Relaxed structures: P-3m1 HfSe2(0001) on I-42d CuInS2(101)

8 cells of HfSe2(0001) on 3 of CuInS2(101), with [1-100] along [11-1]; the film is strained by +4.2% and +0.3% in the plane and −1.5% along its normal. The learned potential PET-MAD placed the film on the substrate, for up to three pairs of terminations. DFT then relaxed up to 6 Å on each side of the interface, with the rest of the substrate held and the rest of the film rigid, and the same atoms of each slab alone.

The interface (30 Cu, 32 Hf, 30 In, 60 S and 64 Se atoms), relaxed in r2SCAN+rVV10:
216
Lattice="-2.7485 6.1944 0 -13.7427 -6.1944 0 0 0 61.44" pbc="T T F"
S -12.39 -0.529 6.875
S -6.893 -0.529 6.875
S -1.396 -0.528 6.875
S -14.881 -2.906 8.076
S -9.383 -2.906 8.076
S -6.635 3.288 8.076
In -13.353 1.217 8.16
In -7.856 1.217 8.16
In -2.358 1.217 8.16
In -10.977 -1.175 8.74
In -5.48 -1.175 8.74
In -2.731 5.019 8.74
S -12.477 -5.368 9.658
S -9.729 0.827 9.658
S -4.232 0.827 9.658
Cu -13.845 -3.522 10.015
Cu -8.348 -3.522 10.015
Cu -5.6 2.672 10.015
S -12.506 -1.733 10.659
S -7.009 -1.733 10.659
S -4.26 4.461 10.659
Cu -13.725 0.115 11.262
Cu -8.227 0.115 11.262
Cu -2.73 0.115 11.262
S -9.634 -4.272 11.771
S -6.885 1.922 11.771
S -1.388 1.922 11.771
In -10.994 -2.343 12.519
In -5.497 -2.343 12.519
In -2.749 3.852 12.519
S -14.957 -0.489 13.135
S -9.46 -0.489 13.135
S -3.963 -0.489 13.135
In -13.743 -4.83 13.751
In -10.994 1.364 13.751
In -5.497 1.364 13.751
S -12.368 -2.906 14.51
S -6.871 -2.906 14.51
S -4.123 3.289 14.51
Cu -13.743 -1.123 14.982
Cu -8.246 -1.123 14.982
Cu -2.748 -1.123 14.982
S -12.528 0.73 15.598
S -7.031 0.73 15.598
S -1.534 0.73 15.598
Cu -10.994 -3.611 16.214
Cu -8.246 2.584 16.214
Cu -2.749 2.584 16.214
S -15.117 -1.828 16.687
S -9.62 -1.828 16.687
S -4.123 -1.828 16.687
In -13.743 -6.098 17.446
In -10.994 0.097 17.446
In -5.497 0.096 17.446
S -12.209 -4.244 18.061
S -9.46 1.95 18.061
S -3.963 1.95 18.061
In -13.743 -2.391 18.677
In -8.246 -2.391 18.677
In -5.497 3.803 18.677
S -12.368 -0.467 19.436
S -6.871 -0.467 19.436
S -1.374 -0.467 19.436
Cu -10.994 -4.878 19.909
Cu -8.246 1.316 19.909
Cu -2.749 1.316 19.909
S -9.78 -3.025 20.525
S -7.031 3.17 20.525
S -1.534 3.17 20.525
Cu -10.994 -1.171 21.14
Cu -5.497 -1.171 21.14
Cu -2.749 5.023 21.14
S -15.117 0.611 21.613
S -9.62 0.611 21.613
S -4.123 0.611 21.613
In -13.743 -3.659 22.372
In -8.246 -3.659 22.372
In -5.497 2.536 22.372
S -12.209 -1.805 22.988
S -6.712 -1.805 22.988
S -3.963 4.389 22.988
In -13.743 0.048 23.604
In -8.246 0.048 23.604
In -2.749 0.048 23.604
S -9.62 -4.222 24.362
S -6.871 1.973 24.362
S -1.374 1.973 24.362
Cu -10.994 -2.439 24.835
Cu -5.497 -2.439 24.835
Cu -2.749 3.755 24.835
S -15.277 -0.586 25.451
S -9.78 -0.586 25.451
S -4.282 -0.586 25.451
Cu -13.711 -4.904 26.047
Cu -10.958 1.295 26.039
Cu -5.519 1.249 26.074
S -12.347 -3.131 26.545
S -4.137 3.034 26.507
S -9.608 3.076 26.553
In -13.734 -1.222 27.282
In -8.272 -1.238 27.32
In -5.535 4.909 27.303
S -1.279 0.621 27.814
S -12.262 0.693 27.832
S -6.789 0.674 27.907
In -2.827 2.45 28.539
In -11.041 -3.686 28.612
In -8.374 2.481 28.651
S -15.194 -1.761 29.25
Cu -13.455 -5.884 29.309
S -9.689 -1.685 29.345
S -4.206 -1.73 29.331
Cu -10.719 0.304 29.351
Cu -5.187 0.343 29.382
Cu -13.738 -3.07 30.122
Cu -5.43 3.278 30.27
S -12.256 -4.536 30.541
S -9.746 1.878 30.541
S -3.969 1.75 30.556
Cu -8.285 -2.568 30.819
Se -8.403 -1.499 33.116
Se -14.933 -0.66 33.24
Se -4.974 0.095 33.227
Se -11.544 0.862 33.223
Se -1.524 1.662 33.214
Se -8.022 2.428 33.218
Se -4.646 3.984 33.215
Se -11.857 -2.955 33.294
Hf -9.676 -3.28 34.746
Hf -6.196 -1.75 34.708
Hf -2.794 -0.158 34.734
Hf -9.326 0.612 34.686
Hf -2.453 3.713 34.725
Hf -13.109 -4.807 34.773
Hf -12.767 -0.938 34.797
Hf -5.88 2.145 34.768
Se -7.153 0.297 36.217
Se -10.21 2.643 36.227
Se -14.031 -2.76 36.287
Se -10.523 -1.192 36.251
Se -13.663 1.127 36.293
Se -3.692 1.891 36.262
Se -6.787 4.212 36.263
Se -3.364 5.753 36.264
Se -11.81 -3.046 39.352
Se -8.374 -1.497 39.352
Se -14.902 -0.723 39.352
Se -4.939 0.051 39.352
Se -11.466 0.825 39.352
Se -1.503 1.6 39.352
Se -8.031 2.374 39.352
Se -4.595 3.923 39.352
Hf -13.063 -4.869 40.869
Hf -9.628 -3.32 40.869
Hf -6.192 -1.772 40.869
Hf -12.72 -0.997 40.869
Hf -2.756 -0.223 40.869
Hf -9.284 0.551 40.869
Hf -5.848 2.1 40.869
Hf -2.413 3.648 40.869
Se -13.97 -2.817 42.386
Se -10.534 -1.269 42.386
Se -7.098 0.28 42.386
Se -13.626 1.054 42.386
Se -3.662 1.828 42.386
Se -10.19 2.602 42.386
Se -6.755 4.151 42.386
Se -3.319 5.7 42.386
Se -11.81 -3.046 45.452
Se -8.374 -1.497 45.452
Se -14.902 -0.723 45.452
Se -4.939 0.051 45.452
Se -11.466 0.825 45.452
Se -1.503 1.6 45.452
Se -8.031 2.374 45.452
Se -4.595 3.923 45.452
Hf -13.063 -4.869 46.969
Hf -9.628 -3.32 46.969
Hf -6.192 -1.772 46.969
Hf -12.72 -0.997 46.969
Hf -2.756 -0.223 46.969
Hf -9.284 0.551 46.969
Hf -5.848 2.1 46.969
Hf -2.413 3.648 46.969
Se -13.97 -2.817 48.485
Se -10.534 -1.269 48.485
Se -7.098 0.28 48.485
Se -13.626 1.054 48.485
Se -3.662 1.828 48.485
Se -10.19 2.602 48.485
Se -6.755 4.151 48.485
Se -3.319 5.7 48.485
Se -11.775 -3.087 51.579
Se -8.339 -1.538 51.579
Se -14.867 -0.764 51.579
Se -4.903 0.01 51.579
Se -11.431 0.785 51.579
Se -1.468 1.559 51.579
Se -7.995 2.333 51.579
Se -4.56 3.882 51.579
Hf -13.026 -4.904 53.092
Hf -9.59 -3.355 53.092
Hf -6.154 -1.807 53.092
Hf -12.682 -1.032 53.092
Hf -2.719 -0.258 53.092
Hf -9.246 0.516 53.092
Hf -5.811 2.065 53.092
Hf -2.375 3.614 53.092
Se -13.932 -2.862 54.606
Se -10.496 -1.314 54.606
Se -7.061 0.235 54.606
Se -13.589 1.009 54.606
Se -3.625 1.784 54.606
Se -10.153 2.558 54.606
Se -6.717 4.106 54.606
Se -3.282 5.655 54.606

The strained slab of P-3m1 HfSe2(0001) alone (32 Hf and 64 Se atoms), relaxed in r2SCAN+rVV10:
96
Lattice="-2.7485 6.1944 0 -13.7427 -6.1944 0 0 0 34.56" pbc="T T F"
Se -11.855 -2.99 6.577
Se -8.42 -1.441 6.577
Se -14.947 -0.667 6.577
Se -4.984 0.107 6.577
Se -11.512 0.882 6.577
Se -1.548 1.656 6.577
Se -8.076 2.43 6.577
Se -4.64 3.979 6.577
Hf -13.105 -4.811 8.098
Hf -9.67 -3.263 8.098
Hf -6.234 -1.714 8.098
Hf -12.762 -0.94 8.098
Hf -2.798 -0.165 8.098
Hf -9.326 0.609 8.098
Hf -5.89 2.157 8.098
Hf -2.455 3.706 8.098
Se -14.013 -2.758 9.618
Se -10.578 -1.209 9.618
Se -7.142 0.339 9.618
Se -13.67 1.114 9.618
Se -3.706 1.888 9.618
Se -10.234 2.662 9.618
Se -6.798 4.211 9.618
Se -3.363 5.76 9.618
Se -11.831 -3.03 12.716
Se -8.395 -1.481 12.716
Se -14.923 -0.707 12.716
Se -4.959 0.067 12.716
Se -11.487 0.842 12.716
Se -1.524 1.616 12.716
Se -8.051 2.39 12.716
Se -4.616 3.939 12.716
Hf -13.084 -4.852 14.233
Hf -9.648 -3.304 14.233
Hf -6.212 -1.755 14.233
Hf -12.74 -0.981 14.233
Hf -2.777 -0.207 14.233
Hf -9.305 0.568 14.233
Hf -5.869 2.116 14.233
Hf -2.433 3.665 14.233
Se -13.99 -2.801 15.749
Se -10.554 -1.253 15.749
Se -7.119 0.296 15.749
Se -13.646 1.07 15.749
Se -3.683 1.845 15.749
Se -10.211 2.619 15.749
Se -6.775 4.167 15.749
Se -3.339 5.716 15.749
Se -11.831 -3.03 18.815
Se -8.395 -1.481 18.815
Se -14.923 -0.707 18.815
Se -4.959 0.067 18.815
Se -11.487 0.842 18.815
Se -1.524 1.616 18.815
Se -8.051 2.39 18.815
Se -4.616 3.939 18.815
Hf -13.084 -4.852 20.332
Hf -9.648 -3.304 20.332
Hf -6.212 -1.755 20.332
Hf -12.74 -0.981 20.332
Hf -2.777 -0.207 20.332
Hf -9.305 0.568 20.332
Hf -5.869 2.116 20.332
Hf -2.433 3.665 20.332
Se -13.99 -2.801 21.849
Se -10.554 -1.253 21.849
Se -7.119 0.296 21.849
Se -13.646 1.07 21.849
Se -3.683 1.845 21.849
Se -10.211 2.619 21.849
Se -6.775 4.167 21.849
Se -3.339 5.716 21.849
Se -11.795 -3.071 24.942
Se -8.36 -1.522 24.942
Se -14.887 -0.748 24.942
Se -4.924 0.027 24.942
Se -11.452 0.801 24.942
Se -1.488 1.575 24.942
Se -8.016 2.35 24.942
Se -4.58 3.898 24.942
Hf -13.046 -4.888 26.455
Hf -9.61 -3.339 26.455
Hf -6.175 -1.79 26.455
Hf -12.703 -1.016 26.455
Hf -2.739 -0.242 26.455
Hf -9.267 0.533 26.455
Hf -5.831 2.081 26.455
Hf -2.396 3.63 26.455
Se -13.953 -2.846 27.969
Se -10.517 -1.297 27.969
Se -7.081 0.251 27.969
Se -13.609 1.026 27.969
Se -3.646 1.8 27.969
Se -10.173 2.574 27.969
Se -6.738 4.123 27.969
Se -3.302 5.671 27.969

The interface (30 Cu, 32 Hf, 30 In, 60 S and 64 Se atoms), relaxed in r2SCAN+rVV10:
216
Lattice="-2.7485 6.1944 0 -13.7427 -6.1944 0 0 0 61.44" pbc="T T F"
S -12.278 -4.136 6.719
S -9.529 2.058 6.719
S -4.032 2.058 6.719
Cu -13.749 -5.532 7.355
Cu -11 0.662 7.355
Cu -5.503 0.662 7.355
Cu -13.433 -2.775 8.007
Cu -7.936 -2.775 8.007
Cu -5.187 3.42 8.007
S -12.501 -0.626 8.186
S -7.004 -0.626 8.186
S -1.507 -0.626 8.186
In -11.098 -4.754 8.767
In -8.35 1.441 8.767
In -2.853 1.441 8.767
S -15.016 -2.957 9.55
S -9.519 -2.957 9.55
S -6.77 3.237 9.55
In -10.993 -1.04 10.135
In -5.496 -1.04 10.135
In -2.747 5.154 10.135
S -12.349 -5.336 10.874
S -9.6 0.859 10.874
S -4.103 0.859 10.874
Cu -13.73 -3.565 11.357
Cu -8.233 -3.566 11.357
Cu -5.484 2.629 11.357
S -12.528 -1.709 11.968
S -7.031 -1.709 11.968
S -4.282 4.486 11.968
Cu -13.743 0.145 12.584
Cu -8.246 0.145 12.584
Cu -2.749 0.145 12.584
S -9.62 -4.267 13.057
S -6.871 1.927 13.057
S -1.374 1.927 13.057
In -10.994 -2.343 13.816
In -5.497 -2.343 13.816
In -2.749 3.852 13.816
S -14.957 -0.489 14.431
S -9.46 -0.489 14.431
S -3.963 -0.489 14.431
In -13.743 -4.83 15.047
In -10.994 1.364 15.047
In -5.497 1.364 15.047
S -12.368 -2.906 15.806
S -6.871 -2.906 15.806
S -4.123 3.289 15.806
Cu -13.743 -1.123 16.279
Cu -8.246 -1.123 16.279
Cu -2.748 -1.123 16.279
S -12.528 0.73 16.895
S -7.031 0.73 16.895
S -1.534 0.73 16.895
Cu -10.994 -3.611 17.51
Cu -8.246 2.584 17.51
Cu -2.749 2.584 17.51
S -15.117 -1.828 17.983
S -9.62 -1.828 17.983
S -4.123 -1.828 17.983
In -13.743 -6.098 18.742
In -10.994 0.097 18.742
In -5.497 0.096 18.742
S -12.209 -4.244 19.358
S -9.46 1.95 19.358
S -3.963 1.95 19.358
In -13.743 -2.391 19.974
In -8.246 -2.391 19.974
In -5.497 3.803 19.974
S -12.368 -0.467 20.732
S -6.871 -0.467 20.732
S -1.374 -0.467 20.732
Cu -10.994 -4.878 21.205
Cu -8.246 1.316 21.205
Cu -2.749 1.316 21.205
S -9.78 -3.025 21.821
S -7.031 3.17 21.821
S -1.534 3.17 21.821
Cu -10.994 -1.171 22.437
Cu -5.497 -1.171 22.437
Cu -2.749 5.023 22.437
S -15.117 0.611 22.91
S -9.62 0.611 22.91
S -4.123 0.611 22.91
In -13.743 -3.659 23.668
In -8.246 -3.659 23.668
In -5.497 2.536 23.668
S -12.209 -1.805 24.284
S -6.712 -1.805 24.284
S -3.963 4.389 24.284
In -13.743 0.048 24.9
In -8.246 0.048 24.9
In -2.749 0.048 24.9
S -9.635 -4.221 25.656
S -6.882 1.975 25.657
S -1.384 1.974 25.663
Cu -11.011 -2.428 26.162
Cu -5.502 -2.419 26.154
Cu -2.758 3.772 26.162
S -9.766 -0.581 26.745
S -4.269 -0.571 26.749
S -15.258 -0.575 26.753
Cu -13.837 -4.995 27.422
Cu -11.094 1.192 27.406
Cu -5.583 1.213 27.411
S -12.469 -3.148 27.792
S -6.989 -3.149 27.752
S -4.236 3.07 27.783
In -8.216 -1.13 28.64
In -13.706 -1.119 28.652
In -2.742 -1.113 28.667
In -10.626 -3.547 29.333
S -6.628 0.594 29.347
In -7.901 2.633 29.284
In -2.409 2.684 29.342
S -12.11 0.599 29.364
S -1.158 0.625 29.365
S -4.2 -1.761 30.494
S -15.174 -1.683 30.495
S -9.646 -1.731 30.502
Se -13.444 -5.26 33.327
Se -10.015 -3.716 33.343
Se -6.575 -2.154 33.322
Se -13.09 -1.386 33.337
Se -9.671 0.182 33.338
Se -6.221 1.724 33.334
Se -3.127 -0.582 33.374
Se -2.809 3.253 33.357
Hf -7.484 -0.096 34.838
Hf -14.344 -3.21 34.853
Hf -10.917 -1.652 34.865
Hf -14.004 0.656 34.858
Hf -4.048 1.442 34.892
Hf -10.574 2.223 34.855
Hf -7.139 3.77 34.859
Hf -3.701 5.319 34.872
Se -12.164 -3.478 36.377
Se -8.728 -1.918 36.371
Se -15.253 -1.158 36.379
Se -5.313 -0.381 36.383
Se -11.82 0.4 36.381
Se -1.847 1.181 36.395
Se -8.387 1.951 36.374
Se -4.961 3.503 36.392
Se -13.408 -5.301 39.479
Se -9.973 -3.752 39.479
Se -6.537 -2.204 39.479
Se -13.065 -1.429 39.479
Se -3.101 -0.655 39.479
Se -9.629 0.119 39.479
Se -6.193 1.668 39.479
Se -2.758 3.217 39.479
Hf -14.318 -3.252 40.996
Hf -10.882 -1.703 40.996
Hf -7.447 -0.155 40.996
Hf -13.974 0.62 40.996
Hf -4.011 1.394 40.996
Hf -10.539 2.168 40.996
Hf -7.103 3.717 40.996
Hf -3.667 5.265 40.996
Se -12.132 -3.524 42.512
Se -8.696 -1.975 42.512
Se -15.224 -1.201 42.512
Se -5.261 -0.426 42.512
Se -11.788 0.348 42.512
Se -1.825 1.122 42.512
Se -8.353 1.897 42.512
Se -4.917 3.445 42.512
Se -13.408 -5.301 45.578
Se -9.973 -3.752 45.578
Se -6.537 -2.204 45.578
Se -13.065 -1.429 45.578
Se -3.101 -0.655 45.578
Se -9.629 0.119 45.578
Se -6.193 1.668 45.578
Se -2.758 3.217 45.578
Hf -14.318 -3.252 47.096
Hf -10.882 -1.703 47.096
Hf -7.447 -0.155 47.096
Hf -13.974 0.62 47.096
Hf -4.011 1.394 47.096
Hf -10.539 2.168 47.096
Hf -7.103 3.717 47.096
Hf -3.667 5.265 47.096
Se -12.132 -3.524 48.612
Se -8.696 -1.975 48.612
Se -15.224 -1.201 48.612
Se -5.261 -0.426 48.612
Se -11.788 0.348 48.612
Se -1.825 1.122 48.612
Se -8.353 1.897 48.612
Se -4.917 3.445 48.612
Se -13.373 -5.342 51.706
Se -9.937 -3.793 51.706
Se -6.502 -2.244 51.706
Se -13.029 -1.47 51.706
Se -3.066 -0.696 51.706
Se -9.594 0.079 51.706
Se -6.158 1.627 51.706
Se -2.722 3.176 51.706
Hf -14.28 -3.287 53.219
Hf -10.845 -1.738 53.219
Hf -7.409 -0.19 53.219
Hf -13.937 0.585 53.219
Hf -3.973 1.359 53.219
Hf -10.501 2.133 53.219
Hf -7.065 3.682 53.219
Hf -3.63 5.23 53.219
Se -12.095 -3.568 54.732
Se -8.659 -2.02 54.732
Se -15.187 -1.245 54.732
Se -5.223 -0.471 54.732
Se -11.751 0.303 54.732
Se -1.788 1.077 54.732
Se -8.315 1.852 54.732
Se -4.88 3.4 54.732
